Relaxed point defects in Be4MoN4 (P63mc)

Each is one defect in a periodic cell, named by the atoms that it adds and removes. Nearby atoms may have rearranged, and its site needn't be the most stable one. Unless it was free, the lattice is the bulk crystal's, which may come from another functional.

Be in place of one N atom (Be73Mo18N71, charge +2, atomic moments summing to 0.9 μB), loosely relaxed in r2SCAN:
162
Lattice="8.5203 0 0 4.2602 7.3788 0 0 0 19.7518" pbc="T T T"
N 2.836 1.647 0.017
N 4.277 4.107 0.017
N 7.127 4.07 0.022
N 9.949 4.088 0.017
N 5.674 6.592 0.024
N 8.527 6.561 0.02
Mo 1.434 0.843 1.25
Mo 8.549 3.282 1.25
Mo 7.115 5.742 1.246
Mo 4.268 0.821 1.259
Mo 2.855 3.283 1.258
Mo 5.703 3.281 1.251
Mo 9.942 5.74 1.261
Mo 4.274 5.757 1.251
Mo 7.103 0.823 1.403
N 2.834 1.638 2.647
N 4.271 4.103 2.632
N 7.096 4.095 2.648
N 9.939 4.089 2.646
N 5.678 6.552 2.647
N 8.519 6.555 2.642
N 8.539 1.647 2.668
N 5.656 1.656 2.687
N 11.365 6.525 2.684
Be 0.052 0.003 3.471
Be 2.848 0.01 3.456
Be 1.432 2.467 3.46
Be 4.285 2.478 3.461
Be 7.126 2.503 3.471
Be 2.867 4.933 3.461
Be 5.698 4.931 3.46
Be 8.532 4.924 3.456
Be 9.935 7.378 3.472
N 0.015 0.007 5.078
N 2.852 0.008 5.071
N 5.691 0.006 5.078
N 1.433 2.467 5.075
N 4.271 2.469 5.075
N 7.114 2.469 5.079
N 2.854 4.924 5.075
N 5.692 4.926 5.076
N 8.533 4.926 5.07
Be 2.856 1.652 5.235
Be 5.695 1.651 5.222
Be 8.537 1.651 5.239
Be 4.276 4.11 5.249
Be 9.958 4.109 5.236
Be 11.377 6.568 5.221
Be 7.115 4.112 5.257
Be 5.698 6.567 5.257
Be 8.533 6.568 5.251
Be 0.009 0.009 6.763
Be 2.854 0.013 6.76
Be 5.697 0.01 6.761
Be 1.435 2.468 6.76
Be 4.275 2.465 6.76
Be 7.112 2.463 6.763
Be 2.852 4.93 6.76
Be 5.692 4.926 6.763
Be 8.538 4.925 6.76
N 2.858 1.651 7.429
N 5.698 1.651 7.435
N 8.538 1.651 7.43
N 4.277 4.111 7.427
N 7.118 4.111 7.423
N 9.958 4.111 7.429
N 5.698 6.571 7.423
N 8.538 6.571 7.423
N 11.378 6.571 7.434
Be 7.117 5.75 8.248
Be 1.434 0.831 8.251
Be 4.277 0.831 8.252
Be 7.115 0.829 8.256
Be 2.856 3.289 8.252
Be 5.694 3.286 8.252
Be 8.537 3.288 8.251
Be 4.272 5.749 8.252
Be 9.958 5.749 8.252
N 1.433 0.828 9.887
N 4.273 0.828 9.887
N 7.113 0.828 9.892
N 2.852 3.287 9.89
N 5.692 3.286 9.888
N 8.534 3.286 9.888
N 4.271 5.746 9.888
N 7.113 5.748 9.884
N 9.954 5.746 9.887
Mo 2.854 1.647 11.123
Mo 5.692 1.645 11.124
Mo 8.532 1.645 11.123
Mo 4.273 4.106 11.123
Mo 7.113 4.108 11.118
Mo 9.952 4.107 11.123
Mo 5.691 6.565 11.118
Mo 8.535 6.566 11.118
Mo 11.372 6.567 11.124
N 1.438 0.827 12.529
N 4.28 0.826 12.529
N 2.857 3.291 12.54
N 5.702 3.294 12.529
N 8.534 3.295 12.528
N 4.282 5.754 12.53
N 7.12 5.753 12.526
N 9.954 5.756 12.529
N 7.119 0.832 12.552
Be 4.284 2.446 13.256
Be 9.923 2.448 13.257
Be 7.106 2.481 13.275
Be 5.696 4.927 13.28
Be 8.522 4.926 13.286
Be 11.361 4.944 13.256
Be 4.282 7.371 13.275
Be 7.109 7.375 13.287
Be 9.929 7.371 13.285
Be 2.842 3.279 14.84
N 0.005 0.002 14.93
N 2.85 0.006 14.931
N 5.699 0.01 14.945
Be 7.111 0.825 14.891
N 1.428 2.464 14.894
N 4.265 2.466 14.892
N 7.105 2.462 14.93
N 2.848 4.919 14.892
N 5.689 4.924 14.923
N 8.531 4.925 14.931
Be 1.424 0.82 15.006
Be 4.269 0.822 15.027
Be 5.681 3.283 14.987
Be 8.524 3.281 15.006
Be 4.265 5.736 14.986
Be 7.107 5.741 15.043
Be 9.948 5.744 15.025
Be 1.489 2.499 16.547
Be 4.2 2.505 16.54
Be 2.849 4.843 16.539
Be 2.847 0.016 16.611
Be 5.701 0.011 16.636
Be 7.08 2.479 16.611
Be 5.676 4.916 16.606
Be 8.538 4.916 16.611
Be 4.266 7.35 16.612
N 1.426 0.836 17.309
N 4.259 0.844 17.308
N 2.841 3.278 17.32
N 5.661 3.292 17.31
N 8.538 3.275 17.308
N 4.262 5.714 17.312
N 7.107 5.741 17.316
N 9.963 5.723 17.31
N 7.162 0.856 17.406
Be 8.642 1.709 17.948
Be 2.826 1.655 18.129
Be 5.413 1.825 18.113
Be 4.264 4.1 18.129
Be 7.105 4.12 18.136
Be 9.948 4.076 18.129
Be 11.388 6.228 18.116
Be 5.702 6.549 18.137
Be 8.508 6.55 18.135
Be 6.927 0.718 18.98
N 5.731 1.607 19.743
N 11.36 6.618 19.745

Be in place of one N atom (Be73Mo18N71, charge -2, atomic moments summing to 0.7 μB), loosely relaxed in r2SCAN:
162
Lattice="8.5203 0 0 4.2602 7.3788 0 0 0 19.7518" pbc="T T T"
N 2.833 1.639 0.014
N 5.684 1.639 0.011
N 4.259 4.097 0.016
N 7.098 4.1 0.017
N 9.937 4.094 0.015
N 5.679 6.557 0.016
N 8.525 6.561 0.03
N 11.363 6.56 0.012
Mo 1.446 0.805 1.308
Mo 4.262 0.832 1.271
Mo 7.081 0.809 1.306
Mo 2.838 3.28 1.259
Mo 5.688 3.275 1.263
Mo 8.521 3.316 1.31
Mo 4.262 5.746 1.262
Mo 7.102 5.745 1.272
Mo 9.952 5.738 1.272
N 8.516 1.636 2.702
N 2.869 1.657 2.718
N 5.643 1.658 2.72
N 4.254 4.093 2.668
N 7.057 4.113 2.715
N 9.973 4.113 2.718
N 5.671 6.513 2.715
N 11.36 6.514 2.72
N 8.519 6.557 2.679
Be 2.842 0.012 3.401
Be 5.694 0.009 3.403
Be 1.435 2.469 3.406
Be 4.264 2.48 3.425
Be 7.096 2.47 3.406
Be 2.858 4.913 3.424
Be 5.673 4.916 3.419
Be 8.53 4.917 3.401
Be 4.265 7.372 3.405
N 0.002 0.001 5.06
N 2.842 0.001 5.057
N 5.683 0.002 5.059
Be 2.848 1.646 5.119
Be 5.682 1.646 5.116
Be 8.525 1.644 5.098
N 1.422 2.461 5.06
N 4.262 2.466 5.079
N 7.102 2.462 5.06
Be 7.102 4.105 5.116
Be 9.949 4.105 5.119
N 2.846 4.918 5.079
N 5.679 4.919 5.077
N 8.523 4.921 5.057
Be 5.685 6.559 5.115
Be 8.526 6.563 5.122
Be 11.366 6.559 5.115
Be 4.266 4.104 5.195
Be 0.003 0.007 6.734
Be 2.841 0.003 6.735
Be 5.686 0.004 6.735
Be 1.419 2.46 6.734
Be 4.264 2.451 6.744
Be 7.107 2.46 6.734
Be 5.693 4.927 6.743
Be 8.524 4.92 6.735
Be 11.355 4.928 6.744
N 4.267 4.105 7.446
N 8.527 6.564 7.449
N 2.845 1.643 7.454
N 5.688 1.643 7.455
N 8.527 1.645 7.454
N 7.109 4.105 7.454
N 9.944 4.104 7.454
N 5.688 6.566 7.454
N 11.366 6.566 7.455
Be 1.427 0.824 8.241
Be 4.266 0.82 8.243
Be 7.106 0.824 8.241
Be 2.843 3.283 8.24
Be 5.689 3.283 8.24
Be 8.526 3.285 8.241
Be 4.266 5.747 8.24
Be 7.11 5.746 8.243
Be 9.943 5.746 8.243
N 1.425 0.822 9.887
N 4.264 0.821 9.889
N 7.104 0.823 9.887
N 2.845 3.283 9.887
N 5.685 3.282 9.887
N 8.525 3.283 9.887
N 4.264 5.742 9.887
N 7.106 5.743 9.889
N 9.943 5.742 9.889
Mo 2.842 1.642 11.122
Mo 5.683 1.64 11.123
Mo 8.525 1.642 11.118
Mo 4.263 4.101 11.122
Mo 7.105 4.101 11.122
Mo 9.943 4.1 11.123
Mo 5.683 6.561 11.122
Mo 8.524 6.56 11.127
Mo 11.363 6.561 11.123
N 1.427 0.826 12.518
N 4.268 0.827 12.524
N 7.11 0.826 12.517
N 2.849 3.286 12.526
N 5.688 3.286 12.526
N 8.528 3.284 12.518
N 4.268 5.744 12.526
N 7.107 5.744 12.524
N 9.949 5.745 12.524
Be 8.512 0.008 13.298
Be 4.251 2.441 13.287
Be 7.106 2.443 13.298
Be 9.916 2.443 13.299
Be 5.683 4.918 13.286
Be 8.511 4.902 13.303
Be 11.342 4.917 13.286
Be 7.083 7.375 13.303
Be 9.94 7.376 13.303
N 1.426 2.462 14.91
N 4.256 2.456 14.916
N 7.087 2.462 14.91
N 5.677 4.916 14.916
N 8.517 4.923 14.92
N 11.357 4.916 14.916
N 4.257 7.363 14.91
N 7.103 7.372 14.92
N 9.931 7.372 14.92
Be 2.841 3.277 15.011
Be 5.666 3.278 15.01
Be 4.254 5.723 15.01
Be 4.253 0.811 15.069
Be 7.097 5.735 15.074
Be 9.931 5.734 15.07
Be 1.417 0.811 15.157
Be 7.089 0.811 15.158
Be 8.513 3.278 15.157
Be 1.492 2.501 16.576
Be 4.256 2.462 16.622
Be 7.018 2.507 16.574
Be 2.841 4.913 16.621
Be 5.672 4.913 16.619
Be 8.517 4.931 16.617
Be 4.26 7.28 16.573
Be 7.11 7.368 16.617
Be 9.923 7.367 16.616
N 1.413 0.808 17.165
N 7.089 0.809 17.17
N 8.51 3.274 17.164
N 4.252 0.814 17.285
N 2.837 3.275 17.296
N 5.665 3.275 17.294
N 4.252 5.723 17.293
N 7.09 5.73 17.28
N 9.934 5.73 17.285
Be 8.51 1.63 17.726
Be 2.846 1.648 18.16
Be 5.668 1.646 18.157
Be 4.256 4.095 18.157
Be 7.078 4.098 18.16
Be 9.953 4.098 18.16
Be 5.669 6.539 18.159
Be 11.362 6.543 18.157
Be 8.518 6.556 18.167
Be 8.527 1.646 19.638

Be in place of one Mo atom (Be73Mo17N72, charge -2), loosely relaxed in r2SCAN:
162
Lattice="8.5203 0 0 4.2602 7.3788 0 0 0 19.7518" pbc="T T T"
N 2.837 1.64 0.015
N 5.678 1.638 0.015
N 8.518 1.638 0.021
N 4.258 4.097 0.016
N 7.096 4.096 0.014
N 9.939 4.095 0.014
N 5.676 6.556 0.014
N 8.519 6.558 0.007
N 11.358 6.557 0.015
Mo 4.257 0.82 1.25
Mo 7.101 5.739 1.249
Mo 9.938 5.736 1.249
Mo 1.418 0.818 1.253
Mo 7.101 0.82 1.254
Mo 2.838 3.279 1.253
Mo 5.679 3.276 1.253
Mo 8.517 3.279 1.253
Mo 4.257 5.741 1.252
N 2.832 1.633 2.658
N 5.671 1.632 2.658
N 8.512 1.633 2.661
N 4.252 4.092 2.658
N 7.092 4.093 2.657
N 9.932 4.092 2.658
N 5.672 6.552 2.657
N 8.512 6.552 2.656
N 11.351 6.551 2.658
Be 0.008 0.004 3.434
Be 2.842 0.007 3.429
Be 5.691 0.008 3.429
Be 1.429 2.467 3.434
Be 4.267 2.466 3.434
Be 7.106 2.468 3.434
Be 2.847 4.925 3.434
Be 5.688 4.926 3.435
Be 8.526 4.92 3.429
N 0.002 0.002 5.065
N 2.844 0.002 5.061
N 5.682 0.002 5.061
N 1.423 2.462 5.066
N 4.263 2.461 5.065
N 7.103 2.461 5.065
N 2.842 4.922 5.065
N 5.683 4.922 5.065
N 8.523 4.923 5.061
Be 2.846 1.645 5.226
Be 5.687 1.645 5.223
Be 8.526 1.645 5.215
Be 4.266 4.105 5.23
Be 7.106 4.104 5.234
Be 9.946 4.104 5.229
Be 5.685 6.564 5.233
Be 8.526 6.564 5.189
Be 11.367 6.565 5.225
Be 8.521 0.015 6.764
Be 4.264 2.458 6.759
Be 7.113 2.454 6.764
Be 9.934 2.456 6.766
Be 5.685 4.923 6.758
Be 8.524 4.935 6.752
Be 11.361 4.924 6.759
Be 7.114 7.377 6.752
Be 9.935 7.377 6.754
N 2.851 1.642 7.414
N 5.686 1.643 7.416
N 8.529 1.648 7.417
N 4.268 4.106 7.41
N 7.11 4.11 7.407
N 9.946 4.112 7.412
N 5.692 6.566 7.407
N 8.529 6.567 7.429
N 11.364 6.566 7.414
Be 1.466 0.796 8.281
Be 4.265 0.827 8.283
Be 7.066 0.8 8.287
Be 2.841 3.282 8.271
Be 5.687 3.282 8.271
Be 8.522 3.334 8.279
Be 4.264 5.744 8.27
Be 7.106 5.744 8.278
Be 9.946 5.742 8.282
N 1.406 0.824 9.9
N 4.262 0.822 9.903
N 7.129 0.836 9.904
N 2.828 3.272 9.878
N 5.694 3.269 9.88
N 8.518 3.27 9.899
N 7.099 5.741 9.891
N 9.943 5.743 9.9
N 4.258 5.754 9.88
Be 8.525 1.643 10.11
Mo 2.81 1.628 11.12
Mo 5.699 1.63 11.124
Mo 4.253 4.092 11.103
Mo 7.103 4.089 11.124
Mo 9.917 4.082 11.12
Mo 5.668 6.563 11.126
Mo 8.513 6.555 11.128
Mo 11.365 6.573 11.126
N 4.265 0.821 12.517
N 2.853 3.289 12.509
N 5.672 3.292 12.503
N 4.266 5.725 12.503
N 7.109 5.745 12.519
N 9.943 5.745 12.518
N 1.486 0.781 12.594
N 7.043 0.786 12.613
N 8.52 3.357 12.588
Be 8.523 0.114 13.173
Be 7.202 2.404 13.175
Be 9.834 2.398 13.184
Be 2.826 0.005 13.287
Be 5.692 0.006 13.282
Be 4.251 2.438 13.26
Be 5.689 4.922 13.26
Be 8.519 4.903 13.288
Be 11.338 4.919 13.26
Be 7.09 0.812 14.842
N 8.521 0.004 14.882
Be 1.423 0.811 14.873
N 4.259 2.458 14.905
N 7.105 2.457 14.883
N 9.933 2.455 14.885
Be 2.823 3.268 14.943
Be 5.689 3.268 14.939
Be 8.515 3.284 14.881
N 2.839 4.918 14.905
N 5.679 4.918 14.904
N 8.52 4.928 14.939
Be 4.256 5.751 14.939
N 7.108 7.374 14.939
N 9.933 7.374 14.936
Be 4.257 0.811 15.049
Be 7.1 5.738 15.045
Be 9.933 5.739 15.047
Be 2.814 0.012 16.606
Be 5.707 0.014 16.603
Be 8.514 0.024 16.569
Be 7.118 2.44 16.57
Be 9.918 2.445 16.573
Be 4.259 2.474 16.594
Be 2.852 4.91 16.594
Be 5.664 4.909 16.594
Be 8.519 4.891 16.606
N 1.411 0.818 17.334
N 4.256 0.822 17.306
N 7.1 0.818 17.338
N 2.835 3.275 17.314
N 5.675 3.275 17.314
N 8.516 3.27 17.333
N 4.255 5.734 17.314
N 7.09 5.732 17.306
N 9.942 5.732 17.306
Be 2.827 1.646 18.106
Be 5.684 1.645 18.107
Be 8.514 1.635 18.116
Be 4.255 4.095 18.112
Be 7.091 4.082 18.105
Be 9.94 4.083 18.106
Be 5.662 6.558 18.105
Be 8.517 6.556 18.095
Be 11.368 6.558 18.107

Be in place of one Mo atom (Be73Mo17N72, charge -1, atomic moments summing to 0.9 μB), loosely relaxed in r2SCAN:
162
Lattice="8.5203 0 0 4.2602 7.3788 0 0 0 19.7518" pbc="T T T"
N 2.837 1.64 0.009
N 5.675 1.639 0.01
N 8.518 1.636 0.016
N 4.258 4.096 0.01
N 7.097 4.097 0.008
N 9.937 4.095 0.009
N 5.674 6.556 0.009
N 8.518 6.555 0.004
N 11.36 6.557 0.01
Mo 1.42 0.817 1.249
Mo 4.255 0.816 1.246
Mo 7.095 0.82 1.249
Mo 2.838 3.28 1.249
Mo 5.68 3.279 1.249
Mo 8.515 3.277 1.249
Mo 4.256 5.734 1.25
Mo 7.095 5.739 1.245
Mo 9.939 5.737 1.246
N 2.831 1.633 2.655
N 5.67 1.632 2.655
N 8.511 1.632 2.658
N 4.251 4.091 2.656
N 7.091 4.092 2.655
N 9.931 4.091 2.655
N 5.671 6.551 2.655
N 8.511 6.551 2.654
N 11.351 6.551 2.655
Be 0.007 0.004 3.428
Be 2.84 0.007 3.421
Be 5.691 0.008 3.421
Be 1.427 2.466 3.427
Be 4.266 2.465 3.428
Be 7.105 2.466 3.428
Be 2.846 4.924 3.428
Be 5.687 4.925 3.429
Be 8.525 4.918 3.421
N 0.002 0.002 5.063
N 2.843 0.001 5.056
N 5.681 0.001 5.056
N 1.422 2.462 5.063
N 4.262 2.461 5.062
N 7.102 2.461 5.062
N 2.842 4.921 5.061
N 5.682 4.921 5.062
N 8.523 4.923 5.056
Be 2.845 1.645 5.204
Be 5.686 1.645 5.205
Be 8.526 1.645 5.194
Be 4.266 4.104 5.209
Be 7.105 4.104 5.211
Be 9.946 4.104 5.205
Be 5.685 6.564 5.212
Be 8.526 6.564 5.159
Be 11.366 6.564 5.207
Be 8.524 4.938 6.744
Be 7.118 7.375 6.745
Be 9.929 7.374 6.744
Be 8.522 0.014 6.758
Be 4.263 2.459 6.753
Be 7.112 2.455 6.758
Be 9.935 2.457 6.76
Be 5.685 4.923 6.753
Be 11.361 4.924 6.753
N 2.852 1.641 7.423
N 5.683 1.641 7.421
N 8.53 1.648 7.427
N 4.268 4.107 7.422
N 7.11 4.112 7.417
N 9.946 4.113 7.422
N 5.694 6.565 7.417
N 8.528 6.566 7.442
N 11.362 6.565 7.419
Be 1.472 0.794 8.262
Be 4.266 0.828 8.273
Be 7.055 0.794 8.263
Be 2.843 3.283 8.261
Be 5.69 3.283 8.26
Be 8.523 3.34 8.259
Be 4.266 5.748 8.26
Be 7.108 5.745 8.271
Be 9.948 5.743 8.272
N 1.412 0.822 9.893
N 4.267 0.823 9.91
N 7.118 0.831 9.888
N 2.828 3.275 9.88
N 5.704 3.264 9.881
N 8.517 3.276 9.891
N 7.11 5.745 9.904
N 9.946 5.746 9.907
N 4.259 5.767 9.882
Be 8.52 1.641 10.055
Mo 2.82 1.634 11.122
Mo 5.698 1.633 11.118
Mo 4.265 4.097 11.099
Mo 7.123 4.099 11.116
Mo 9.921 4.085 11.121
Mo 5.695 6.575 11.116
Mo 8.526 6.562 11.141
Mo 11.361 6.575 11.117
N 4.268 0.831 12.509
N 2.858 3.293 12.495
N 5.684 3.287 12.491
N 4.267 5.74 12.487
N 7.106 5.744 12.509
N 9.952 5.744 12.511
N 1.483 0.778 12.578
N 7.036 0.782 12.6
N 8.516 3.358 12.573
Be 8.519 0.119 13.202
Be 7.205 2.397 13.204
Be 9.822 2.392 13.206
Be 2.812 0.009 13.304
Be 5.705 0.013 13.303
Be 4.252 2.437 13.275
Be 5.687 4.92 13.273
Be 8.516 4.892 13.306
Be 11.338 4.92 13.275
N 8.519 0.004 14.893
Be 1.42 0.811 14.942
Be 7.089 0.811 14.915
N 4.258 2.457 14.909
N 7.104 2.455 14.893
N 9.932 2.454 14.891
N 5.678 4.917 14.907
N 8.519 4.925 14.943
N 11.358 4.918 14.909
N 7.105 7.373 14.943
N 9.932 7.373 14.944
Be 2.823 3.268 14.979
Be 5.687 3.267 14.98
Be 8.514 3.282 14.951
Be 4.255 5.749 14.98
Be 4.256 0.81 15.077
Be 7.098 5.736 15.075
Be 9.932 5.738 15.076
Be 2.818 0.009 16.614
Be 5.701 0.011 16.613
Be 8.513 0.019 16.583
Be 7.112 2.442 16.584
Be 9.922 2.447 16.585
Be 4.257 2.472 16.601
Be 2.85 4.91 16.601
Be 5.664 4.909 16.601
Be 8.518 4.896 16.615
N 1.41 0.817 17.321
N 4.254 0.821 17.298
N 7.098 0.817 17.329
N 2.833 3.274 17.304
N 5.674 3.274 17.305
N 8.514 3.269 17.32
N 4.254 5.733 17.305
N 7.089 5.731 17.297
N 9.94 5.731 17.298
Be 2.828 1.644 18.109
Be 5.682 1.643 18.111
Be 8.514 1.634 18.118
Be 4.254 4.095 18.115
Be 7.09 4.083 18.108
Be 9.939 4.084 18.109
Be 5.662 6.556 18.108
Be 8.516 6.555 18.1
Be 11.366 6.557 18.111

Be in place of one Mo atom (Be73Mo17N72, charge -3, atomic moments summing to 0.9 μB), loosely relaxed in r2SCAN:
162
Lattice="8.5203 0 0 4.2602 7.3788 0 0 0 19.7518" pbc="T T T"
N 2.838 1.639 0.015
N 5.679 1.64 0.016
N 8.518 1.639 0.024
N 4.257 4.098 0.018
N 7.096 4.095 0.015
N 9.942 4.096 0.015
N 5.678 6.556 0.015
N 8.518 6.558 0.007
N 11.359 6.555 0.017
Mo 1.417 0.818 1.256
Mo 4.257 0.818 1.252
Mo 7.097 0.816 1.257
Mo 2.837 3.276 1.256
Mo 5.675 3.279 1.256
Mo 8.52 3.282 1.256
Mo 4.26 5.738 1.256
Mo 7.1 5.736 1.251
Mo 9.933 5.736 1.251
N 2.832 1.632 2.661
N 5.671 1.632 2.661
N 8.512 1.633 2.662
N 4.251 4.092 2.663
N 7.092 4.092 2.661
N 9.932 4.092 2.661
N 5.673 6.551 2.661
N 8.511 6.551 2.659
N 11.351 6.55 2.661
Be 0.008 0.008 3.442
Be 2.844 0.007 3.436
Be 5.69 0.007 3.435
Be 1.425 2.464 3.442
Be 4.267 2.465 3.439
Be 7.11 2.465 3.442
Be 2.846 4.925 3.44
Be 5.689 4.925 3.44
Be 8.527 4.922 3.436
N 0.002 0.001 5.067
N 2.843 0.002 5.063
N 5.682 0.002 5.063
N 1.423 2.462 5.067
N 4.263 2.461 5.066
N 7.102 2.462 5.067
N 2.842 4.921 5.067
N 5.682 4.921 5.066
N 8.523 4.922 5.063
Be 2.845 1.646 5.244
Be 5.687 1.646 5.241
Be 4.266 4.104 5.243
Be 7.105 4.103 5.249
Be 9.946 4.103 5.246
Be 5.684 6.564 5.248
Be 8.526 6.564 5.221
Be 11.368 6.564 5.242
Be 8.526 1.645 5.261
Be 8.521 0.012 6.768
Be 4.263 2.46 6.762
Be 7.11 2.455 6.768
Be 9.936 2.457 6.769
Be 5.684 4.922 6.762
Be 8.523 4.93 6.755
Be 11.361 4.923 6.762
Be 7.11 7.377 6.755
Be 9.937 7.378 6.756
N 2.852 1.644 7.401
N 5.685 1.644 7.403
N 8.529 1.648 7.383
N 4.268 4.106 7.402
N 7.108 4.11 7.397
N 9.948 4.111 7.4
N 5.691 6.564 7.397
N 8.528 6.566 7.406
N 11.365 6.564 7.402
Be 1.467 0.795 8.291
Be 4.264 0.825 8.282
Be 7.06 0.797 8.297
Be 2.841 3.281 8.278
Be 5.685 3.282 8.279
Be 8.522 3.334 8.29
Be 4.264 5.743 8.279
Be 7.105 5.743 8.284
Be 9.945 5.742 8.282
N 1.402 0.831 9.889
N 4.263 0.818 9.885
N 7.126 0.835 9.892
N 2.832 3.275 9.877
N 5.687 3.277 9.879
N 8.52 3.261 9.889
N 4.261 5.745 9.879
N 7.103 5.742 9.887
N 9.939 5.745 9.885
Be 8.522 1.641 10.147
Mo 2.822 1.635 11.125
Mo 5.696 1.642 11.129
Mo 4.253 4.094 11.108
Mo 7.103 4.084 11.127
Mo 9.929 4.086 11.125
Mo 5.667 6.566 11.127
Mo 8.519 6.557 11.124
Mo 11.373 6.566 11.129
N 4.265 0.816 12.536
N 2.856 3.291 12.521
N 5.669 3.295 12.519
N 4.267 5.722 12.519
N 7.109 5.746 12.525
N 9.938 5.747 12.535
N 1.483 0.783 12.624
N 7.042 0.786 12.64
N 8.52 3.354 12.619
Be 8.522 0.119 13.161
Be 7.205 2.401 13.163
Be 9.83 2.397 13.171
Be 2.834 0.002 13.278
Be 5.682 0.001 13.276
Be 4.252 2.436 13.251
Be 5.693 4.924 13.251
Be 8.519 4.912 13.28
Be 11.337 4.922 13.251
Be 1.425 0.81 14.809
Be 7.088 0.811 14.782
Be 8.515 3.287 14.817
N 8.52 0.004 14.88
N 4.259 2.459 14.905
N 7.104 2.457 14.881
N 9.935 2.456 14.884
Be 2.823 3.268 14.913
Be 5.69 3.268 14.908
N 2.839 4.918 14.905
N 5.68 4.919 14.904
N 8.52 4.929 14.94
Be 4.256 5.752 14.907
N 7.108 7.373 14.94
N 9.932 7.374 14.939
Be 4.257 0.811 15.022
Be 7.1 5.738 15.028
Be 9.932 5.74 15.023
Be 2.81 0.016 16.6
Be 5.71 0.017 16.598
Be 8.515 0.03 16.559
Be 7.122 2.438 16.559
Be 9.914 2.442 16.562
Be 4.259 2.474 16.59
Be 2.853 4.911 16.59
Be 5.663 4.909 16.59
Be 8.52 4.885 16.601
N 1.41 0.82 17.345
N 4.256 0.824 17.315
N 7.102 0.819 17.348
N 2.836 3.276 17.322
N 5.675 3.276 17.322
N 8.516 3.27 17.344
N 4.256 5.735 17.322
N 7.09 5.732 17.313
N 9.943 5.732 17.315
Be 2.826 1.647 18.102
Be 5.685 1.646 18.103
Be 8.515 1.635 18.114
Be 4.255 4.095 18.109
Be 7.091 4.08 18.101
Be 9.941 4.081 18.102
Be 5.661 6.559 18.101
Be 8.517 6.556 18.088
Be 11.37 6.558 18.103
